Relaxed point defects in TbTaO4 (C2/c)

Each is one defect in a periodic cell, named by the atoms that it adds and removes. Nearby atoms may have rearranged, and its site needn't be the most stable one. Unless it was free, the lattice is the bulk crystal's, which may come from another functional.

Ta in place of one O atom (O39Ta11Tb10, charge -2, atomic moments summing to 0.8 μB), loosely relaxed in r2SCAN:
60
Lattice="7.2174 5.4971 3.8442 7.2174 -5.4971 3.8442 3.0912 5.4971 -7.6984" pbc="T T T"
O 3.996 5.135 -6.62
O 5.536 3.127 -5.125
Tb 7.629 3.937 -4.993
O 5.913 5.786 -4.983
Ta 4.125 4.329 -4.859
O 2.696 3.123 -4.672
O 7.416 2.321 -3.209
O 11.127 7.841 -3.236
O 11.418 5.047 -2.951
Ta 9.458 7.04 -2.95
Ta 6.008 1.151 -2.895
Tb 9.497 1.332 -2.935
Ta 9.412 4.433 -2.777
O 7.495 5.206 -2.786
O 4.601 2.343 -2.588
O 11.571 2.282 -2.521
O 7.855 7.921 -2.516
O 9.585 5.986 -1.234
O 6.139 0.405 -1.106
Tb 7.774 -1.422 -0.973
Tb 4.287 3.998 -0.957
O 9.539 0.28 -0.898
Ta 14.89 4.321 -0.922
O 2.574 0.353 -0.781
Tb 11.414 4.055 -0.806
Ta 7.509 4.635 -0.833
O 13.075 5.82 -0.796
O 13.461 3.135 -0.669
O 6.381 3.192 -0.445
O 11.013 2.285 0.518
O 4.097 2.289 0.677
O 11.426 -0.418 0.752
O 4.576 -0.333 0.825
O 14.961 5.168 0.838
Ta 9.63 1.04 0.931
Tb 13.094 1.417 0.945
Tb 9.699 6.947 0.91
O 7.81 -0.297 1.029
Ta 2.67 1.137 0.992
Tb 6.22 1.436 1.013
O 8.202 5.196 0.985
O 11.369 5.231 1.11
O 8.299 2.295 1.413
O 9.444 -2.398 2.473
O 12.896 3.259 2.466
Ta 8.158 -1.048 2.835
O 9.877 0.257 2.756
O 5.978 3.021 2.829
O 12.89 0.377 2.936
Tb 8.132 4.031 2.9
Ta 11.548 4.45 2.89
O 6.281 0.311 3.109
O 10.227 3.198 3.235
O 6.656 -2.378 3.26
O 14.813 2.325 4.375
Ta 13.6 0.96 4.761
Tb 10.036 1.368 4.795
O 11.592 -0.506 5.004
O 12.06 2.189 5.147
O 13.531 0.186 6.624

Ta in place of one Tb atom (O40Ta11Tb9, charge +1, atomic moments summing to 0.8 μB), loosely relaxed in r2SCAN:
60
Lattice="7.2174 5.4971 3.8442 7.2174 -5.4971 3.8442 3.0912 5.4971 -7.6984" pbc="T T T"
O 3.779 5.19 -6.603
O 5.519 3.198 -5.174
O 5.905 5.824 -5.005
Tb 7.646 4.023 -4.834
Ta 4.116 4.389 -4.842
O 2.727 3.206 -4.452
O 7.527 2.209 -3.305
O 10.874 7.769 -3.222
O 11.338 5.114 -3.023
Ta 6.022 1.135 -2.868
Ta 9.484 1.433 -2.891
Ta 9.484 6.574 -2.891
O 7.63 5.114 -2.76
O 4.622 2.317 -2.568
O 8.093 7.769 -2.559
O 11.441 2.209 -2.477
O 9.196 3.104 -1.476
O 6.186 0.315 -1.131
O 9.639 5.78 -1.112
Tb 7.842 -1.456 -0.973
Tb 4.33 4.053 -0.964
Ta 7.828 4.342 -0.991
O 9.497 0.448 -0.909
Tb 11.322 4.023 -0.949
Ta 14.854 4.388 -0.942
O 2.473 0.315 -0.798
O 6.037 5.805 -0.816
O 13.064 5.825 -0.777
O 6.438 3.135 -0.678
O 13.45 3.198 -0.61
O 4.037 2.317 0.64
O 11.061 2.31 0.627
O 4.508 -0.339 0.794
O 11.471 -0.342 0.783
O 7.981 5.113 0.811
O 15.19 5.19 0.82
Ta 2.637 1.135 0.94
Ta 9.672 1.1 0.939
Tb 6.176 1.427 0.954
Tb 13.186 1.428 0.951
Tb 9.701 6.924 0.961
O 7.897 -0.384 1.104
O 11.369 5.159 1.121
O 8.284 2.296 1.281
O 5.934 3.206 2.522
O 12.953 3.17 2.526
O 9.441 -2.361 2.592
O 9.84 0.307 2.732
Ta 8.05 -1.155 2.906
Tb 8.036 4.041 2.888
Ta 11.548 4.349 2.88
O 6.238 0.283 3.028
O 10.143 3.17 3.233
O 6.683 -2.393 3.39
O 14.81 2.297 4.48
Ta 13.422 1.101 4.821
Tb 9.908 1.428 4.809
O 11.623 -0.342 4.976
O 12.033 2.31 5.133
O 13.598 0.447 6.669

Ta in place of one Tb atom (O96Ta25Tb23, charge +2), relaxed in r2SCAN:
144
Lattice="0.621 -5.4971 11.5446 -7.0104 10.9942 0.004 -7.0104 -10.9942 0.004" pbc="T T T"
O -6.439 -3.204 0.629
O -2.71 2.155 0.646
O -9.974 2.34 0.64
O -6.438 7.815 0.638
O -5.987 -5.868 0.829
O -9.548 -0.306 0.818
O -2.294 -0.307 0.828
O -6.013 5.159 0.813
Ta -11.342 1.141 0.939
Ta -7.835 -9.55 0.966
Ta -7.835 -4.391 0.969
Tb -11.344 -4.067 0.958
Tb -4.327 -4.067 0.977
Ta -4.327 1.141 0.996
Tb -7.835 1.456 0.969
Ta -7.836 6.62 0.966
O -9.684 -5.868 1.111
O -13.378 -0.308 1.105
O -6.124 -0.305 1.119
O -9.655 5.159 1.118
O -5.949 -8.839 1.287
O -9.232 -3.205 1.309
O -2.221 -3.178 1.289
O -5.696 2.34 1.293
O -8.099 -7.864 2.361
O -11.606 -2.295 2.516
O -4.589 -2.306 2.54
O -8.091 3.197 2.54
O -7.672 -5.195 2.737
O -11.23 0.342 2.698
O -4.126 0.329 2.717
O -7.659 5.856 2.747
Ta -12.997 -1.115 2.843
O -7.909 -10.424 2.867
Tb -5.997 -6.936 2.902
Ta -9.481 -6.635 2.876
Tb -9.488 -1.446 2.889
Tb -2.493 -1.447 2.876
Ta -5.992 -1.126 2.891
Tb -5.989 4.074 2.903
Ta -9.498 4.377 2.891
O -11.29 -5.177 3.046
O -4.304 -5.16 3.045
O -7.813 0.34 3.033
O -3.903 -7.825 3.16
O -7.386 -2.317 3.224
O -0.397 -2.243 3.243
O -3.859 3.152 3.163
O -6.262 -8.662 4.445
O -9.744 -3.194 4.467
O -2.735 -3.182 4.473
O -6.234 2.31 4.455
O -5.887 -11.304 4.601
O -5.789 -0.342 4.649
O -9.307 -5.864 4.659
O -2.307 -5.85 4.664
Ta -7.664 -9.847 4.78
Ta -11.137 -4.383 4.822
Ta -4.124 -4.379 4.822
Tb -7.631 -4.056 4.822
Ta -7.642 1.132 4.806
Tb -11.152 1.465 4.805
Tb -4.133 1.458 4.813
Tb -7.638 6.957 4.823
O -2.392 -0.312 4.915
O -5.953 -5.84 4.97
O -9.482 -0.336 4.952
O -5.956 5.161 4.974
O -9.031 -8.636 5.127
O -12.526 -3.176 5.139
O -9.04 2.321 5.145
O -5.522 -3.188 5.16
O -4.379 -7.797 6.386
O -7.884 -2.301 6.395
O -0.865 -2.281 6.388
O -4.387 3.207 6.394
O -7.461 -10.604 6.565
O -10.965 -5.141 6.61
O -3.934 -5.141 6.606
O -7.454 0.356 6.576
Tb -5.775 -12.415 6.716
Tb -5.767 -1.444 6.734
Ta -9.28 -1.112 6.727
Ta -2.26 -1.092 6.72
Tb -9.278 -6.929 6.753
Tb -2.269 -6.929 6.752
Ta -5.769 -6.604 6.753
Ta -5.779 4.402 6.755
O -7.594 -5.139 6.908
O -11.129 0.359 6.876
O -4.071 0.353 6.868
O -7.589 5.885 6.91
O -7.166 -7.79 7.093
O -10.678 -2.297 7.087
O -3.644 -2.293 7.088
O -7.173 3.208 7.079
O -9.525 -8.682 8.321
O -6.004 -3.178 8.344
O -13.034 -3.139 8.347
O -9.536 2.318 8.342
O -5.57 -5.832 8.534
O -9.11 -0.334 8.505
O -2.069 -0.345 8.506
O -5.644 5.184 8.556
Ta -3.916 -9.883 8.655
Tb -7.415 -9.547 8.658
Ta -7.406 -4.364 8.678
Ta -0.376 -4.352 8.692
Tb -10.921 -4.036 8.667
Tb -3.893 -4.037 8.673
Ta -3.91 1.121 8.657
Tb -7.416 1.455 8.656
O -5.753 -11.364 8.822
O -9.262 -5.835 8.835
O -5.722 -0.351 8.811
O -2.152 -5.811 8.871
O -5.306 -8.69 9.017
O -8.815 -3.184 9.023
O -1.776 -3.168 9.032
O -5.304 2.313 8.998
O -7.641 3.253 10.23
O -7.664 -7.813 10.259
O -11.193 -2.346 10.317
O -4.133 -2.328 10.316
O -3.769 -10.675 10.435
O -3.726 0.337 10.429
O -7.239 -5.156 10.451
Ta -5.568 -12.13 10.604
Tb -5.561 -6.943 10.593
Ta -9.057 -6.623 10.592
Ta -2.052 -6.613 10.634
O -0.128 -4.928 10.605
Tb -9.063 -1.422 10.575
Tb -2.038 -1.44 10.575
Ta -5.55 -1.123 10.587
Tb -5.546 4.049 10.599
O -7.377 -10.691 10.747
O -7.39 0.358 10.728
O -10.925 -5.168 10.764
O -3.819 -5.155 10.782
O -10.461 -7.804 10.94
O -6.958 -2.3 10.938
O -3.443 -7.792 10.963
O -6.949 -13.362 11.121

One O vacancy (O95Ta24Tb24, charge +2), relaxed in r2SCAN:
143
Lattice="0.621 -5.4971 11.5446 -7.0104 10.9942 0.004 -7.0104 -10.9942 0.004" pbc="T T T"
O -6.353 -3.279 0.573
O -9.918 2.311 0.637
O -6.437 7.838 0.618
O -2.939 2.334 0.657
O -9.507 -0.341 0.812
O -2.493 -0.333 0.806
O -6.022 5.173 0.811
Ta -7.885 -4.292 0.875
Ta -11.331 1.136 0.948
Tb -7.828 -9.54 0.98
Tb -11.366 -4.034 0.969
Tb -4.238 -3.979 0.983
Ta -4.328 1.117 0.967
Tb -7.823 1.428 0.962
Ta -7.812 6.627 0.958
O -9.637 -5.79 1.096
O -6.149 -0.368 1.112
O -13.155 -0.306 1.092
O -9.68 5.178 1.1
O -5.689 -8.614 1.289
O -2.19 -3.156 1.301
O -9.276 -3.142 1.314
O -5.728 2.3 1.31
O -7.338 -5.201 2.439
O -4.568 -2.304 2.538
O -8.09 3.193 2.538
O -8.077 -7.821 2.561
O -11.595 -2.301 2.557
O -4.158 0.343 2.743
O -11.161 0.363 2.721
O -7.672 5.845 2.734
Ta -9.512 -6.665 2.838
Tb -9.484 -1.423 2.891
Tb -2.463 -1.424 2.896
Ta -12.988 -1.102 2.858
Ta -5.972 -1.116 2.894
Tb -6.001 4.048 2.893
Ta -9.48 4.385 2.878
O -7.806 -10.642 3.028
Tb -5.968 -7.035 3.011
O -11.317 -5.175 3.027
O -4.326 -5.177 2.997
O -7.797 0.34 3.047
O -3.849 -7.815 3.249
O -7.366 -2.325 3.188
O -0.355 -2.29 3.235
O -3.892 3.176 3.23
O -9.712 -3.196 4.442
O -2.728 -3.195 4.448
O -6.224 -8.682 4.505
O -9.17 -5.829 4.528
O -6.237 2.305 4.491
O -5.787 -11.311 4.624
O -2.304 -5.842 4.656
O -5.816 -0.347 4.681
Ta -7.655 -9.865 4.8
Ta -11.118 -4.363 4.773
Ta -4.121 -4.39 4.789
Tb -7.591 -4.032 4.78
Ta -7.622 1.104 4.83
Tb -4.137 1.438 4.825
Tb -11.102 1.452 4.817
Tb -7.64 6.944 4.805
O -5.943 -5.833 4.959
O -9.457 -0.359 4.978
O -2.437 -0.341 4.963
O -5.971 5.151 4.964
O -9.038 -8.67 5.139
O -12.528 -3.203 5.141
O -5.502 -3.183 5.139
O -9.006 2.303 5.18
O -4.359 -7.787 6.383
O -7.882 -2.309 6.382
O -0.849 -2.31 6.421
O -4.368 3.205 6.392
O -10.877 -5.157 6.52
Tb -5.767 -12.417 6.584
O -7.47 -10.643 6.552
O -3.945 -5.138 6.577
O -7.482 0.335 6.628
Tb -9.25 -6.938 6.701
Tb -2.27 -6.934 6.74
Ta -5.757 -6.608 6.742
Tb -5.76 -1.449 6.749
Ta -2.252 -1.105 6.75
Ta -5.765 4.391 6.726
Ta -9.265 -1.11 6.76
O -7.571 -5.148 6.866
O -4.077 0.348 6.896
O -11.063 0.39 6.886
O -7.561 5.921 6.911
O -7.153 -7.803 7.087
O -10.686 -2.29 7.075
O -3.642 -2.298 7.093
O -7.172 3.231 7.106
O -9.518 -8.67 8.305
O -6 -3.194 8.315
O -9.556 2.289 8.372
O -5.569 -5.85 8.518
O -2.058 -0.332 8.527
O -5.562 5.259 8.471
O -6.022 -13.956 8.616
O -5.797 -11.329 8.565
Tb -7.42 -9.538 8.636
Tb -10.843 -4.088 8.624
O -9.182 -0.341 8.586
Ta -3.926 -9.922 8.681
Ta -7.386 -4.397 8.653
Ta -0.403 -4.337 8.685
Tb -3.902 -4.043 8.66
Ta -3.908 1.144 8.661
Tb -7.42 1.462 8.673
O -9.21 -5.861 8.799
O -2.186 -5.8 8.804
O -5.743 -0.329 8.816
O -5.306 -8.714 9.001
O -8.773 -3.194 8.981
O -1.791 -3.162 9.048
O -5.308 2.337 8.983
Ta -5.604 -12.394 10.112
O -11.082 -2.438 10.22
O -7.651 3.219 10.235
O -7.669 -7.874 10.317
O -4.164 -2.302 10.252
O -7.228 -5.184 10.43
O -0.212 -5.128 10.427
O -3.727 0.36 10.434
O -4.108 -10.856 10.519
Tb -5.546 -6.963 10.579
Ta -9.057 -6.624 10.592
Ta -2.044 -6.601 10.579
Tb -9.051 -1.478 10.614
Tb -2.08 -1.429 10.609
Ta -5.562 -1.114 10.581
Tb -5.542 4.08 10.558
O -7.175 -10.744 10.731
O -10.855 -5.163 10.718
O -3.867 -5.165 10.735
O -7.406 0.36 10.736
O -10.464 -7.805 10.916
O -3.421 -7.834 10.901
O -6.954 -2.309 10.928
O -6.956 -13.263 11.054

Tb in place of one Ta atom (O96Ta23Tb25, charge -2), relaxed in r2SCAN:
144
Lattice="0.621 -5.4971 11.5446 -7.0104 10.9942 0.004 -7.0104 -10.9942 0.004" pbc="T T T"
O -6.182 -2.981 0.625
O -9.953 2.34 0.63
O -2.927 2.299 0.594
O -6.459 7.813 0.619
O -5.911 -5.864 0.808
O -2.485 -0.355 0.822
O -9.546 -0.275 0.805
O -6.053 5.143 0.813
Tb -4.311 -4.017 0.937
Tb -7.838 -9.555 0.971
Tb -7.835 -4.245 0.97
Tb -11.359 -4.02 0.993
Ta -11.343 1.136 0.96
Ta -4.327 1.127 0.971
Tb -7.832 1.459 0.959
Ta -7.835 6.597 0.963
O -9.762 -5.868 1.129
O -13.194 -0.349 1.116
O -6.117 -0.281 1.118
O -9.615 5.147 1.112
O -5.736 -8.692 1.337
O -2.199 -3.182 1.312
O -9.49 -2.978 1.294
O -5.714 2.335 1.297
O -8.115 -7.86 2.542
O -11.675 -2.312 2.631
O -4.529 -2.304 2.624
O -8.076 3.188 2.552
O -11.19 0.346 2.738
O -4.119 0.362 2.736
Ta -5.999 -1.189 2.833
O -7.65 5.851 2.754
Tb -6.013 -6.925 2.881
Ta -9.438 -6.579 2.886
O -7.73 -5.309 2.918
Tb -9.538 -1.464 2.858
Tb -2.467 -1.436 2.896
Ta -13.023 -1.086 2.91
Tb -5.945 4.055 2.888
Ta -9.478 4.377 2.889
O -4.285 -5.146 3.038
O -7.831 0.318 3.004
O -7.803 -10.638 3.059
O -11.354 -5.126 3.06
O -3.87 -7.796 3.232
O -7.402 -2.389 3.153
O -0.385 -2.289 3.27
O -3.853 3.21 3.262
O -6.228 2.276 4.446
O -6.231 -8.675 4.483
O -9.747 -3.19 4.501
O -2.718 -3.189 4.5
O -5.838 -0.398 4.602
O -5.809 -11.318 4.685
O -9.43 -5.846 4.738
O -2.286 -5.847 4.662
Ta -7.625 -9.862 4.833
Ta -11.125 -4.403 4.839
Ta -4.122 -4.379 4.813
Tb -7.653 -4.098 4.824
Ta -7.632 1.087 4.777
Tb -11.123 1.448 4.804
Tb -4.117 1.455 4.788
Tb -7.618 6.939 4.815
O -5.925 -5.85 4.983
O -9.437 -0.343 4.952
O -2.444 -0.338 4.96
O -5.952 5.127 4.976
O -9.01 2.3 5.136
O -9.025 -8.683 5.186
O -12.536 -3.217 5.208
O -5.54 -3.211 5.155
O -4.361 -7.814 6.386
O -7.88 -2.312 6.394
O -0.87 -2.308 6.402
O -4.379 3.178 6.408
O -7.456 -10.657 6.599
O -3.924 -5.154 6.586
O -7.432 0.34 6.564
Tb -5.755 -12.443 6.735
Tb -2.256 -6.949 6.726
Ta -5.764 -6.635 6.743
O -10.995 -5.158 6.651
Tb -5.785 -1.455 6.716
Ta -9.28 -1.122 6.724
Ta -2.281 -1.132 6.726
Tb -9.289 -6.948 6.772
O -11.063 0.343 6.848
Ta -5.763 4.381 6.753
O -7.619 -5.17 6.905
O -4.114 0.338 6.864
O -7.591 5.848 6.884
O -7.17 -7.812 7.077
O -10.666 -2.316 7.089
O -3.681 -2.321 7.065
O -7.167 3.192 7.074
O -9.516 -8.715 8.324
O -13.038 -3.181 8.319
O -6.036 -3.202 8.314
O -9.517 2.286 8.266
O -5.584 -5.837 8.498
O -9.08 -0.361 8.497
O -2.133 -0.363 8.492
O -5.622 5.156 8.536
Ta -3.916 -9.89 8.644
Ta -3.923 1.107 8.649
Tb -7.425 1.439 8.644
Tb -7.402 -9.593 8.669
Ta -7.417 -4.407 8.686
Ta -0.414 -4.367 8.651
Tb -3.919 -4.051 8.658
Tb -10.939 -4.042 8.7
O -5.621 -11.334 8.755
O -2.225 -5.826 8.784
O -5.748 -0.356 8.794
O -9.217 -5.89 8.878
O -5.302 -8.68 8.968
O -8.819 -3.221 9.025
O -1.811 -3.178 8.994
O -5.319 2.302 8.974
O -11.194 -2.283 10.225
O -4.172 -2.303 10.23
O -7.655 3.202 10.204
O -7.647 -7.881 10.317
O -3.686 -10.621 10.419
O -0.25 -5.142 10.43
O -3.76 0.35 10.431
O -7.203 -5.179 10.454
Ta -5.615 -12.077 10.6
O -7.328 -10.808 10.566
Tb -5.506 -6.96 10.61
Ta -9.054 -6.688 10.643
Ta -2.024 -6.585 10.566
Tb -9.099 -1.438 10.582
Tb -2.031 -1.432 10.597
Ta -5.569 -1.118 10.577
Tb -5.578 4.059 10.583
O -3.854 -5.151 10.73
O -10.936 -5.135 10.747
O -7.392 0.354 10.714
O -3.373 -7.812 10.84
O -6.937 -13.357 10.946
O -10.524 -7.798 10.853
O -6.97 -2.309 10.913
